Relaxed structures: Mg2C3

In Mg2C3, every Mg atom was replaced by Ca, Zn, Cd or In. Each began in the structure of Mg2C3, and the atoms and the lattice relaxed within its symmetry.

Mg2C3 (C2/m), relaxed in optPBE-vdW (VASP):
{"group": "C2/m", "cell": {"a": 4.805, "b": 4.695, "c": 5.039, "beta": 104.39}, "sites": [["C", "2a", 0, 0, 0], ["C", "4i", 0.1972, 0, 0.2384], ["Mg", "4i", 0.191, 0.5, 0.3022]]}

Mg2C3 (C2/m), relaxed in CAM-B3LYP (our DFT code):
{"group": "C2/m", "cell": {"a": 4.729, "b": 4.653, "c": 5.088, "beta": 105.36}, "sites": [["C", "2a", 0, 0, 0], ["C", "4i", 0.1886, 0, 0.2405], ["Mg", "4i", 0.1899, 0.5, 0.3071]]}

Ca2C3 (C2/m), relaxed in PBEsol (our DFT code):
{"group": "C2/m", "cell": {"a": 5.34, "b": 5.225, "c": 5.252, "beta": 104.04}, "sites": [["C", "2a", 0, 0, 0], ["C", "4i", 0.1849, 0, 0.2226], ["Ca", "4i", 0.1867, 0.5, 0.2826]]}

Ca2C3 (C2/m), relaxed in HSE06 (our DFT code):
{"group": "C2/m", "cell": {"a": 5.378, "b": 5.289, "c": 5.298, "beta": 104.41}, "sites": [["C", "2a", 0, 0, 0], ["C", "4i", 0.1825, 0, 0.2206], ["Ca", "4i", 0.1885, 0.5, 0.2833]]}

Zn2C3 (C2/m), relaxed in HSE06 (our DFT code):
{"group": "C2/m", "cell": {"a": 6.22, "b": 3.597, "c": 5.692, "beta": 112.16}, "sites": [["C", "2a", 0, 0, 0], ["C", "4i", 0.0781, 0, 0.2494], ["Zn", "4i", 0.2262, 0, 0.6694]]}

Cd2C3 (C2/m), relaxed in r2SCAN (our DFT code):
{"group": "C2/m", "cell": {"a": 6.781, "b": 3.96, "c": 6.129, "beta": 114.23}, "sites": [["C", "2a", 0, 0, 0], ["C", "4i", 0.0543, 0, 0.2341], ["Cd", "4i", 0.2454, 0, 0.6874]]}

Cd2C3 (C2/m), relaxed in PBEsol (our DFT code):
{"group": "C2/m", "cell": {"a": 6.702, "b": 3.923, "c": 6.109, "beta": 114.32}, "sites": [["C", "2a", 0, 0, 0], ["C", "4i", 0.0531, 0, 0.2353], ["Cd", "4i", 0.2456, 0, 0.6837]]}

Cd2C3 (C2/m), relaxed in HSE06 (our DFT code):
{"group": "C2/m", "cell": {"a": 6.81, "b": 3.945, "c": 6.095, "beta": 113.08}, "sites": [["C", "2a", 0, 0, 0], ["C", "4i", 0.068, 0, 0.2353], ["Cd", "4i", 0.2352, 0, 0.6865]]}

In2C3 (C2/m), unstable to distortion according to a learned potential, relaxed in PBEsol (our DFT code):
{"group": "C2/m", "cell": {"a": 6.031, "b": 5.273, "c": 5.596, "beta": 119.35}, "sites": [["C", "2a", 0, 0, 0], ["C", "4i", 0.059, 0, 0.2587], ["In", "4i", 0.1841, 0.5, 0.2823]]}

In2C3 (C2/m), unstable to distortion according to a learned potential, relaxed in optPBE-vdW (VASP):
{"group": "C2/m", "cell": {"a": 6.167, "b": 5.427, "c": 5.666, "beta": 119.11}, "sites": [["C", "2a", 0, 0, 0], ["C", "4i", 0.0527, 0, 0.2542], ["In", "4i", 0.1835, 0.5, 0.2853]]}

In2C3 (C2/m), unstable to distortion according to a learned potential, relaxed in HSE06 (our DFT code):
{"group": "C2/m", "cell": {"a": 6.193, "b": 5.368, "c": 5.571, "beta": 120.07}, "sites": [["C", "2a", 0, 0, 0], ["C", "4i", 0.0599, 0, 0.2599], ["In", "4i", 0.1935, 0.5, 0.2784]]}

Cd2C3 (C2/m), held on the lattice of Mg2C3, relaxed in r2SCAN (our DFT code):
{"group": "C2/m", "cell": {"a": 4.772, "b": 4.678, "c": 5.012, "beta": 104.31}, "sites": [["C", "2a", 0, 0, 0], ["C", "4i", 0.2058, 0, 0.228], ["Cd", "4i", 0.1906, 0.5, 0.3001]]}

Cd2C3 (C2/m), held on the lattice of Mg2C3, relaxed in PBEsol (our DFT code):
{"group": "C2/m", "cell": {"a": 4.797, "b": 4.655, "c": 4.978, "beta": 104.03}, "sites": [["C", "2a", 0, 0, 0], ["C", "4i", 0.2096, 0, 0.2273], ["Cd", "4i", 0.1904, 0.5, 0.3007]]}

Cd2C3 (C2/m), held on the lattice of Mg2C3, relaxed in HSE06 (our DFT code):
{"group": "C2/m", "cell": {"a": 4.783, "b": 4.666, "c": 5.007, "beta": 104.49}, "sites": [["C", "2a", 0, 0, 0], ["C", "4i", 0.206, 0, 0.2272], ["Cd", "4i", 0.1901, 0.5, 0.3008]]}
